Relaxed structures: Si0.4375Ge0.5625/Si0.71875Ge0.28125 on Si0.71875Ge0.28125(001)

Each layer is strained to the substrate's lattice, and an alloy is one quasirandom cell.

Bulk Si0.4375Ge0.5625, strained in its (001) plane (18 Ge and 14 Si atoms), relaxed in r2SCAN+rVV10:
32
Lattice="7.7683 0 0 0 7.7683 0 0 0 11.178" pbc="T T T"
Si 7.739 0.014 0.699
Ge 0 3.871 0.671
Ge 3.884 3.902 0.698
Ge 3.914 7.752 0.727
Ge 1.929 3.907 2.13
Ge 5.839 3.906 2.129
Ge 1.907 7.748 2.101
Si 5.859 7.746 2.1
Ge 5.834 1.902 3.521
Si 1.906 5.837 3.518
Si 5.864 5.863 3.492
Ge 1.935 1.934 3.551
Si 3.893 1.928 4.91
Si 7.76 1.911 4.934
Ge 3.892 5.838 4.851
Si 7.761 5.859 4.88
Ge 3.884 0.012 6.317
Ge 3.915 3.869 6.288
Ge 7.738 3.898 6.259
Si 7.767 7.754 6.288
Ge 1.93 3.905 7.696
Si 5.84 3.906 7.693
Si 1.909 7.746 7.668
Si 5.858 7.747 7.668
Si 5.836 5.834 9.028
Ge 1.902 1.902 9.085
Ge 5.866 1.935 9.055
Si 1.932 5.862 9.055
Ge 3.891 5.84 10.415
Ge 7.76 5.862 10.446
Ge 3.892 1.93 10.474
Si 7.759 1.91 10.502

A superlattice of the two layers (38 Ge and 58 Si atoms), relaxed in r2SCAN:
96
Lattice="7.7683 0 0 0 7.7683 0 0 0 33.2095" pbc="T T T"
Ge 3.907 0 0.69
Si 7.746 0.003 0.68
Ge 0.002 3.878 0.669
Ge 3.881 3.882 0.68
Ge 1.932 3.896 2.128
Ge 5.834 3.901 2.121
Si 5.855 7.749 2.077
Ge 1.911 7.756 2.092
Ge 5.835 1.897 3.512
Si 1.911 5.837 3.504
Si 5.858 5.865 3.475
Ge 1.935 1.932 3.555
Ge 3.892 5.84 4.845
Si 3.896 1.926 4.907
Si 7.757 1.908 4.932
Si 7.76 5.861 4.865
Ge 3.885 0.012 6.314
Ge 3.916 3.869 6.284
Ge 7.736 3.9 6.252
Si 7.766 7.751 6.282
Ge 1.929 3.904 7.694
Si 5.84 3.906 7.692
Si 1.908 7.744 7.664
Si 5.858 7.745 7.665
Si 5.836 5.836 9.027
Ge 1.901 1.898 9.086
Ge 5.865 1.933 9.055
Si 1.932 5.863 9.055
Ge 3.892 5.843 10.417
Ge 7.759 5.865 10.447
Ge 3.892 1.928 10.481
Si 7.757 1.907 10.506
Ge 7.767 3.872 11.847
Si 7.736 0.012 11.889
Ge 3.884 3.905 11.878
Ge 3.917 7.749 11.919
Ge 1.927 3.914 13.307
Ge 5.84 3.911 13.31
Ge 1.905 7.744 13.292
Si 5.862 7.745 13.304
Ge 1.935 1.942 14.725
Ge 5.836 1.915 14.713
Si 1.902 5.832 14.714
Si 5.867 5.854 14.694
Si 0.001 1.938 16.122
Si 3.885 1.956 16.093
Ge 3.89 5.815 16.051
Si 7.764 5.834 16.095
Si 3.89 3.867 17.45
Si 7.764 3.886 17.443
Si 0.005 0 17.466
Ge 3.88 0.022 17.486
Si 5.856 0.025 18.831
Si 1.94 3.884 18.789
Si 5.829 3.861 18.796
Si 1.913 0.001 18.855
Si 1.935 1.964 20.17
Si 5.835 1.951 20.184
Si 1.937 5.804 20.168
Ge 5.832 5.819 20.183
Si 0.008 1.974 21.532
Si 3.877 1.969 21.518
Si 0.032 5.795 21.549
Si 3.853 5.799 21.532
Ge 0.043 0.003 22.906
Si 3.895 3.886 22.894
Si 7.758 3.882 22.907
Ge 3.843 7.767 22.893
Si 5.826 3.89 24.245
Ge 1.944 3.885 24.297
Si 1.949 7.767 24.348
Ge 5.822 7.763 24.297
Si 1.965 1.932 25.679
Ge 5.803 1.985 25.678
Si 1.941 5.836 25.703
Ge 5.829 5.784 25.703
Ge 0.032 1.949 27.078
Si 3.854 1.976 27.059
Si 0.027 5.818 27.085
Si 3.858 5.793 27.066
Ge 3.877 0.003 28.419
Si 3.862 3.881 28.443
Si 0.006 7.747 28.444
Si 0.02 3.904 28.458
Si 5.844 0.02 29.783
Si 1.94 3.886 29.827
Si 5.827 3.863 29.766
Si 1.923 7.765 29.813
Si 5.831 1.943 31.142
Ge 5.827 5.824 31.149
Si 1.936 1.932 31.164
Si 1.939 5.835 31.169
Si 3.889 1.937 32.494
Si 7.761 1.916 32.509
Si 0.017 5.85 32.53
Si 3.864 5.83 32.514
